Relaxed point defects in SrP2N4 (P21)

Each is one defect in a periodic cell, named by the atoms that it adds and removes. Nearby atoms may have rearranged, and its site needn't be the most stable one. Unless it was free, the lattice is the bulk crystal's, which may come from another functional.

One N vacancy (N47P24Sr12, charge +3), loosely relaxed in r2SCAN:
83
Lattice="-8.3652 0 4.7892 -0.2066 -8.5205 4.9368 7.7456 0 10.0213" pbc="T T T"
N -2.64 -0.104 3.323
N -0.176 -1.024 3.382
P 1.402 -1.416 3.576
P -1.728 -1.396 3.666
Sr -0.382 -4.203 3.966
N -6.284 -0.076 4.103
N 2.133 -0.127 4.225
N 1.628 -2.693 4.552
N -1.741 -1.861 5.227
N -2.017 -6.945 5.302
N -2.548 -4.383 5.644
N -4.244 -2.426 5.612
P -5.778 -2.826 5.943
Sr -0.067 -8.434 6.042
P 2.308 -2.8 6.028
P -2.724 -2.825 6.078
P -1.84 -5.669 6.323
P 1.291 -5.635 6.255
N -5.887 -4.353 6.414
N -0.269 -5.31 6.542
N 2.183 -4.323 6.554
N -6.416 -1.694 6.866
N 1.779 -1.664 7.035
N 1.84 -6.897 7.142
N -2.47 -2.642 7.68
N -2.491 -5.967 7.764
N -0.383 -0.989 8.332
N -2.826 -0.07 8.296
P 1.182 -1.405 8.5
P -6.093 -7.02 8.596
Sr -4.475 -4.244 8.587
P -1.933 -1.384 8.582
P 2.119 -7.089 8.743
Sr 3.654 -4.285 8.655
P -2.973 -7.101 8.799
P 5.764 -1.446 8.79
Sr -0.609 -4.25 8.876
N -4.573 -6.816 9.047
N 3.641 -6.726 9.191
N 1.907 -0.131 9.197
N -7.055 -6.079 9.459
N 1.365 -2.688 9.499
N 1.147 -6.101 9.586
N -1.958 -1.847 10.166
N -2.251 -6.962 10.25
N 6.12 -1.755 10.293
N -2.748 -4.388 10.572
N -4.471 -2.447 10.612
N 5.427 -4.349 10.692
N 3.693 -2.406 10.685
Sr -0.243 -8.496 10.872
P 2.137 -2.853 10.896
P -2.961 -2.838 10.94
Sr -4.509 -8.443 11.162
Sr 3.636 -8.436 11.164
P -2.03 -5.685 11.236
P 1.103 -5.658 11.155
P 5.183 -2.843 11.194
N -0.453 -5.281 11.421
N 2.017 -4.337 11.485
N 1.573 -1.667 11.951
N 1.626 -6.91 12.071
N -2.625 -2.659 12.595
N -2.62 -5.93 12.711
N 5.482 -2.653 12.761
N 5.603 -5.879 12.858
N 5.442 -8.509 13.196
P 1.5 -1.492 13.494
P -3.145 -7.059 13.736
P 1.921 -7.115 13.655
Sr 3.499 -4.307 13.678
Sr -0.767 -4.306 13.773
P 5.074 -7.001 13.851
N 3.488 -6.841 14.027
N 1.272 -2.732 14.42
N 1.015 -6.086 14.527
N -2.399 -6.912 15.185
Sr -0.461 -8.485 15.788
P 0.918 -5.628 16.096
Sr 3.44 -8.347 16.16
P -2.194 -5.629 16.159
N -0.627 -5.195 16.323
N 1.373 -6.903 17.024

One N vacancy (N47P24Sr12, charge +1), loosely relaxed in r2SCAN:
83
Lattice="-8.3652 0 4.7892 -0.2066 -8.5205 4.9368 7.7456 0 10.0213" pbc="T T T"
N -2.576 -0.086 3.275
N -0.138 -1.017 3.426
P 1.441 -1.415 3.592
P -1.703 -1.395 3.65
Sr -0.369 -4.208 3.951
N -6.336 -0.101 4.1
N 2.17 -0.124 4.246
N 1.654 -2.695 4.573
N -1.759 -1.842 5.221
N -1.988 -6.922 5.287
N -2.546 -4.371 5.624
N -4.273 -2.441 5.56
P -5.826 -2.815 5.889
P -2.762 -2.813 6.049
Sr -0.091 -8.438 6.072
P 2.335 -2.798 6.053
P -1.84 -5.656 6.305
P 1.301 -5.629 6.26
N -5.902 -4.338 6.432
N -0.263 -5.281 6.546
N 2.201 -4.323 6.583
N -6.366 -1.68 6.892
N 1.779 -1.659 7.044
N 1.835 -6.897 7.157
N -2.498 -5.948 7.749
N -2.511 -2.625 7.657
N -0.397 -1.002 8.304
N -2.848 -0.053 8.279
P 1.173 -1.412 8.514
P -6.131 -7.09 8.601
Sr -4.504 -4.255 8.608
P -1.956 -1.376 8.565
Sr 3.691 -4.171 8.701
P -2.981 -7.102 8.771
P 2.123 -7.079 8.762
Sr -0.613 -4.23 8.883
N -4.582 -6.855 9.02
N 3.627 -6.681 9.227
N 1.872 -0.128 9.214
N -7.025 -6.058 9.465
N 1.385 -2.701 9.492
N 1.11 -6.124 9.593
N -1.959 -1.838 10.139
N -2.263 -6.962 10.228
N 6.146 -1.74 10.3
N -2.729 -4.379 10.543
N 5.44 -4.318 10.674
N -4.446 -2.451 10.655
N 3.654 -2.409 10.817
Sr -0.236 -8.49 10.867
P -2.913 -2.828 10.99
P 2.072 -2.819 10.966
Sr -4.545 -8.477 11.103
Sr 3.697 -8.444 11.233
P -2.051 -5.687 11.219
P 1.092 -5.67 11.163
P 5.209 -2.787 11.162
N -0.47 -5.33 11.435
N 1.981 -4.347 11.487
N 1.403 -1.705 11.968
N 1.63 -6.925 12.071
N -2.555 -2.649 12.591
N -2.679 -5.922 12.677
N 5.543 -2.65 12.748
N 5.57 -5.841 12.837
N 5.637 -8.486 13.161
P 0.898 -1.484 13.474
P -2.006 -1.422 13.512
Sr 3.483 -4.28 13.627
P 1.95 -7.128 13.656
P -3.174 -7.04 13.724
P 5.147 -7.053 13.809
Sr -0.777 -4.342 13.778
N 3.534 -6.92 13.978
N 1.078 -6.065 14.524
N 1.142 -2.734 14.461
N -2.395 -6.88 15.152
Sr -0.494 -8.475 15.816
P -2.205 -5.603 16.146
P 0.934 -5.628 16.099
Sr 3.422 -8.401 16.159
N -0.622 -5.225 16.315
N 1.371 -6.906 17.022

One N vacancy (N47P24Sr12, charge -1), relaxed in r2SCAN:
83
Lattice="-8.3652 0 4.7892 -0.2066 -8.5205 4.9368 7.7456 0 10.0213" pbc="T T T"
Sr 0.185 -0.009 0.91
N -2.631 -0.059 3.314
N -0.174 -0.945 3.355
P -1.724 -1.369 3.585
P 1.383 -1.397 3.579
Sr -0.421 -4.264 3.96
N -6.122 -0.147 4.12
N 2.13 -0.123 4.249
N 1.496 -2.647 4.621
N -1.77 -1.861 5.152
N -2.038 -6.922 5.275
N -2.513 -4.375 5.615
N -4.248 -2.477 5.718
P -5.826 -2.857 5.925
P 2.305 -2.793 6.033
P -2.713 -2.83 6.059
P 1.3 -5.66 6.234
P -1.837 -5.676 6.3
N -0.257 -5.311 6.53
N -5.991 -4.367 6.495
N 2.172 -4.326 6.555
N -6.378 -1.705 6.916
N 1.848 -6.909 7.148
N 1.863 -1.681 7.125
N -2.379 -2.654 7.646
N -2.461 -5.924 7.767
N -2.821 -0.085 8.223
N -0.359 -0.986 8.31
Sr -4.464 -4.232 8.539
P -6.063 -7.133 8.605
Sr 3.766 -4.259 8.589
P -1.907 -1.38 8.56
P 1.212 -1.354 8.573
N 4.882 -0.053 8.594
P 2.13 -7.09 8.748
P -2.966 -7.064 8.796
Sr -0.576 -4.223 8.892
N -4.542 -6.74 9.068
N 3.659 -6.733 9.174
N 1.88 -0.048 9.243
N -7.034 -6.122 9.454
N 1.14 -6.125 9.598
N 1.316 -2.579 9.649
N -1.978 -1.85 10.121
N -2.206 -6.936 10.245
N 6.294 -1.82 10.177
N 3.818 -2.524 10.425
N -4.498 -2.463 10.469
N -2.772 -4.379 10.589
N 5.513 -4.397 10.643
Sr -0.227 -8.513 10.863
P 2.304 -2.825 10.938
P -2.98 -2.804 10.974
P 5.309 -2.818 11.012
Sr -4.541 -8.488 11.051
Sr -0.237 -0.144 11.067
Sr 3.618 -8.468 11.2
P -2.006 -5.655 11.243
P 1.126 -5.634 11.165
N -0.434 -5.205 11.403
N 2.084 -4.362 11.432
N 1.581 -6.891 12.118
N 2.266 -1.813 12.189
N -2.755 -2.562 12.554
N 5.533 -2.606 12.637
N -2.565 -5.953 12.725
N 5.401 -5.95 12.806
P 1.116 -1.553 13.349
P -2.235 -1.173 13.391
Sr 3.498 -4.059 13.585
P -3.123 -7.091 13.729
P 1.837 -7.007 13.74
Sr -0.795 -4.09 13.783
P 4.833 -7.004 13.894
N 3.31 -6.517 14.221
N 1.247 -2.763 14.489
N 0.801 -6.076 14.567
N -2.405 -7.012 15.198
Sr 3.516 -8.507 16.067
P 0.855 -5.673 16.147
P -2.238 -5.704 16.174
N -0.687 -5.342 16.503
N 1.415 -6.954 17.022

One N vacancy (N47P24Sr12, charge -3), loosely relaxed in r2SCAN:
83
Lattice="-8.3652 0 4.7892 -0.2066 -8.5205 4.9368 7.7456 0 10.0213" pbc="T T T"
N -2.656 -0.074 3.248
N -0.198 -0.906 3.365
P -1.738 -1.366 3.567
P 1.342 -1.383 3.616
Sr -0.443 -4.31 3.972
N -6.009 -0.118 4.186
N 2.099 -0.118 4.293
N 1.333 -2.597 4.704
N -1.828 -1.816 5.149
N -2.055 -6.835 5.241
N -2.52 -4.344 5.625
N -4.294 -2.487 5.703
Sr -0.012 -8.414 5.908
P -5.885 -2.83 5.935
P 2.3 -2.807 6.014
Sr 0.009 -0.061 5.966
P -2.746 -2.802 6.053
P -1.841 -5.655 6.295
P 1.322 -5.648 6.261
Sr 3.998 -0.15 6.257
N -0.253 -5.334 6.534
N -6.1 -4.331 6.494
N 2.116 -4.296 6.624
N -6.351 -1.695 6.986
N 1.894 -6.886 7.18
N 1.99 -1.683 7.165
N -2.425 -2.658 7.632
N -2.452 -5.951 7.745
N -2.755 -0.106 8.243
N -0.335 -1.161 8.274
Sr -4.422 -4.292 8.389
P -6.003 -7.111 8.632
P -1.908 -1.442 8.601
P 1.251 -1.378 8.588
Sr 3.658 -4.305 8.705
P -2.941 -7.094 8.776
P 2.151 -7.1 8.787
Sr -0.552 -4.189 8.879
N -4.491 -6.726 9.113
N 3.683 -6.805 9.226
N 1.837 -0.032 9.26
N -6.973 -6.088 9.477
N 1.185 -6.088 9.607
N 1.366 -2.581 9.689
N -2.026 -1.943 10.136
N -2.133 -7.045 10.199
N -4.561 -2.585 10.23
N -2.729 -4.519 10.318
N 6.329 -1.702 10.252
N 3.848 -2.552 10.502
N 5.67 -4.347 10.6
P -3.09 -3.011 10.93
P 2.326 -2.814 10.996
P 5.385 -2.777 10.997
Sr 3.771 -0.001 11.043
Sr -4.493 -8.478 11.079
P -2.022 -5.712 11.152
P 1.11 -5.634 11.183
Sr -0.314 -0.18 11.18
N -0.457 -5.228 11.377
N 2.048 -4.348 11.491
N 1.559 -6.895 12.126
N 2.276 -1.795 12.237
N -3.077 -2.977 12.452
N -2.637 -6.01 12.62
N 5.569 -2.633 12.65
N 5.282 -5.827 12.75
P 1.126 -1.454 13.392
N 4.768 -8.462 13.481
P -1.904 -0.799 13.522
Sr 3.474 -4.023 13.593
Sr -0.956 -3.819 13.558
P -3.102 -7.1 13.713
P 1.806 -6.987 13.748
P 4.812 -6.914 13.864
N 3.273 -6.481 14.234
N 1.167 -2.689 14.516
N 0.764 -6.055 14.573
N -2.371 -6.985 15.171
P -2.224 -5.688 16.164
P 0.832 -5.699 16.158
N -0.693 -5.554 16.656
N 1.513 -6.931 17.04

One N vacancy (N47P24Sr12, charge -2, atomic moments summing to 0.3 μB), loosely relaxed in r2SCAN:
83
Lattice="-8.3652 0 4.7892 -0.2066 -8.5205 4.9368 7.7456 0 10.0213" pbc="T T T"
Sr 0.213 -0.015 0.834
N -0.183 -0.932 3.326
N -2.636 -0.051 3.309
P -1.727 -1.362 3.571
P 1.367 -1.385 3.583
Sr -0.421 -4.281 3.953
N -5.934 -0.131 4.173
N 2.101 -0.113 4.271
N 1.431 -2.624 4.642
N -1.775 -1.855 5.142
N -2.034 -6.915 5.28
N -2.51 -4.374 5.613
N -4.25 -2.479 5.7
P -5.833 -2.836 5.926
Sr -0.016 -0.012 5.931
P -2.716 -2.826 6.05
P 2.296 -2.793 6.02
P 1.312 -5.656 6.238
P -1.823 -5.674 6.298
N -0.245 -5.295 6.523
N -5.999 -4.35 6.489
N 2.171 -4.317 6.562
N -6.337 -1.691 6.949
N 1.908 -1.675 7.132
N 1.865 -6.897 7.16
N -2.395 -2.654 7.637
N -2.425 -5.918 7.772
N -2.802 -0.09 8.242
N -0.358 -1.05 8.276
Sr -4.442 -4.223 8.481
P -6.013 -7.118 8.622
P -1.907 -1.398 8.574
P 1.215 -1.36 8.571
N 4.91 -0.053 8.569
Sr 3.688 -4.274 8.658
P -2.947 -7.056 8.793
P 2.131 -7.09 8.762
Sr -0.579 -4.209 8.899
N -4.504 -6.678 9.081
N 3.66 -6.757 9.206
N 1.86 -0.046 9.244
N -7.014 -6.118 9.461
N 1.152 -6.102 9.6
N 1.331 -2.595 9.632
N -1.995 -1.88 10.128
N 6.303 -1.845 10.143
N -2.181 -6.953 10.242
N -4.528 -2.484 10.365
N 3.805 -2.52 10.469
N -2.772 -4.406 10.55
N 5.506 -4.404 10.645
P -3.037 -2.842 10.957
P 2.276 -2.809 10.959
P 5.314 -2.817 10.998
Sr -4.495 -8.475 11.054
Sr 3.638 -8.507 11.206
P -2.014 -5.666 11.239
P 1.12 -5.63 11.174
Sr -0.275 -0.236 11.215
N -0.443 -5.221 11.413
N 2.068 -4.352 11.451
N 1.585 -6.891 12.114
N 2.19 -1.761 12.165
N -2.949 -2.613 12.539
N 5.539 -2.601 12.627
N -2.599 -5.958 12.711
N 5.405 -5.933 12.81
P -2.222 -1.224 13.329
P 1.095 -1.468 13.393
Sr 3.482 -4.065 13.591
P -3.121 -7.094 13.739
P 1.841 -7.01 13.74
Sr -0.807 -4.058 13.766
P 4.854 -7.017 13.886
N 3.322 -6.537 14.214
N 1.217 -2.72 14.507
N 0.831 -6.049 14.561
N -2.392 -7.011 15.198
Sr 3.514 -8.51 16.059
P 0.862 -5.674 16.149
P -2.231 -5.704 16.173
N -0.681 -5.344 16.501
N 1.443 -6.94 17.035

One N vacancy (N47P24Sr12, atomic moments summing to 0.7 μB), loosely relaxed in r2SCAN:
83
Lattice="-8.3652 0 4.7892 -0.2066 -8.5205 4.9368 7.7456 0 10.0213" pbc="T T T"
N -2.649 -0.081 3.347
N -0.173 -0.942 3.375
P 1.389 -1.407 3.549
P -1.717 -1.376 3.631
Sr -0.406 -4.253 3.966
N -6.044 -0.126 4.12
N 2.151 -0.139 4.215
N 1.565 -2.684 4.546
N -1.737 -1.865 5.196
N -2.031 -6.94 5.312
N -2.531 -4.384 5.643
N -4.236 -2.456 5.709
Sr -0.034 -8.509 5.892
P -5.807 -2.848 5.897
P 2.32 -2.805 5.991
P -2.705 -2.829 6.077
P 1.302 -5.649 6.239
P -1.827 -5.676 6.32
N -5.952 -4.368 6.431
N -0.252 -5.281 6.524
N 2.201 -4.33 6.531
N -6.43 -1.706 6.851
N 1.81 -1.666 7.021
N 1.832 -6.903 7.151
N -2.392 -2.65 7.669
N -2.428 -5.943 7.79
N -0.353 -0.979 8.327
N -2.813 -0.077 8.262
Sr -4.445 -4.216 8.519
P 1.222 -1.393 8.497
N 5.066 -0.06 8.515
P -6.053 -7.089 8.611
P -1.904 -1.381 8.58
P 2.122 -7.094 8.748
Sr 3.696 -4.221 8.671
P -2.961 -7.073 8.811
Sr -0.587 -4.243 8.896
N -4.538 -6.719 9.063
N 3.642 -6.722 9.181
N 1.925 -0.106 9.187
N -7.051 -6.129 9.461
N 1.415 -2.686 9.474
N 1.13 -6.138 9.611
N -1.952 -1.851 10.151
N 6.252 -1.853 10.239
N -2.224 -6.951 10.267
N -4.475 -2.463 10.485
N -2.753 -4.389 10.569
N 5.431 -4.388 10.703
N 3.736 -2.453 10.669
Sr -0.226 -8.497 10.859
P 2.169 -2.823 10.914
Sr -0.223 -0.032 10.923
P -2.966 -2.826 10.973
Sr -4.523 -8.466 11.093
P 5.258 -2.818 11.107
Sr 3.634 -8.478 11.191
P 1.109 -5.644 11.175
P -2.022 -5.666 11.254
P 6.121 -5.68 11.402
N -0.446 -5.242 11.436
N 2.039 -4.343 11.45
N 1.668 -1.679 11.945
N 1.616 -6.893 12.106
N -2.745 -2.627 12.574
N -2.596 -5.934 12.734
N 5.541 -2.629 12.712
N 5.484 -5.944 12.859
P 1.093 -1.476 13.446
P -2.217 -1.308 13.448
Sr 3.521 -4.146 13.596
P -3.142 -7.073 13.739
P 1.874 -7.056 13.715
Sr -0.816 -4.182 13.832
P 4.909 -7.03 13.906
N 3.359 -6.604 14.198
N 1.319 -2.778 14.41
N 0.839 -6.133 14.564
N -2.427 -6.972 15.208
Sr 3.456 -8.463 16.124
P 0.868 -5.662 16.131
N -0.678 -5.273 16.429
N 1.397 -6.93 17.035

One N vacancy (N47P24Sr12, charge +2, atomic moments summing to 0.5 μB), loosely relaxed in r2SCAN:
83
Lattice="-8.3652 0 4.7892 -0.2066 -8.5205 4.9368 7.7456 0 10.0213" pbc="T T T"
N -2.626 -0.1 3.312
N -0.166 -1.013 3.395
P 1.41 -1.412 3.583
P -1.722 -1.397 3.655
Sr -0.381 -4.206 3.959
N -6.249 -0.084 4.116
N 2.143 -0.126 4.234
N 1.624 -2.69 4.562
N -1.745 -1.861 5.221
N -2.005 -6.935 5.287
N -2.553 -4.383 5.64
N -4.251 -2.434 5.612
P -5.79 -2.824 5.933
Sr -0.073 -8.451 6.034
P 2.317 -2.799 6.034
P -2.732 -2.825 6.07
P -1.838 -5.669 6.312
P 1.295 -5.632 6.257
N -5.898 -4.349 6.43
N -0.266 -5.29 6.536
N 2.191 -4.323 6.563
N -6.398 -1.689 6.878
N 1.786 -1.664 7.044
N 1.833 -6.897 7.15
N -2.477 -2.64 7.672
N -2.48 -5.964 7.76
N -0.388 -0.998 8.321
N -2.838 -0.07 8.297
P 1.18 -1.407 8.509
P -6.095 -7.039 8.598
Sr -4.48 -4.24 8.594
P -1.94 -1.386 8.581
Sr 3.681 -4.23 8.671
P -2.97 -7.102 8.789
P 2.115 -7.085 8.754
Sr -0.611 -4.247 8.883
N -4.568 -6.814 9.041
N 3.631 -6.707 9.204
N 1.886 -0.127 9.211
N -7.043 -6.074 9.461
N 1.369 -2.697 9.495
N 1.126 -6.111 9.592
N -2.254 -6.967 10.246
N -1.956 -1.858 10.157
N 6.115 -1.742 10.303
N -2.751 -4.393 10.562
N -4.465 -2.452 10.607
N 5.438 -4.334 10.679
N 3.668 -2.423 10.749
Sr -0.238 -8.5 10.869
P 2.109 -2.849 10.919
P -2.948 -2.84 10.968
Sr -4.521 -8.454 11.143
Sr 3.652 -8.451 11.199
P -2.041 -5.689 11.233
P 1.091 -5.666 11.161
P 5.193 -2.816 11.173
N -0.465 -5.293 11.426
N 1.992 -4.344 11.492
N 1.526 -1.673 11.95
N 1.617 -6.919 12.075
N -2.638 -2.667 12.594
N -2.639 -5.935 12.703
N 5.572 -5.849 12.847
N 5.503 -2.652 12.753
N 5.471 -8.493 13.169
P 1.27 -1.49 13.482
P -2.245 -1.42 13.52
P -3.16 -7.056 13.736
P 1.924 -7.117 13.661
Sr 3.493 -4.287 13.65
P 5.092 -7.022 13.826
Sr -0.776 -4.309 13.78
N 3.496 -6.855 14.013
N 1.246 -2.746 14.436
N 1.032 -6.072 14.529
N -2.407 -6.904 15.179
Sr -0.487 -8.49 15.815
Sr 3.45 -8.393 16.132
P 0.921 -5.632 16.101
P -2.204 -5.618 16.154
N -0.627 -5.217 16.332
N 1.382 -6.909 17.024
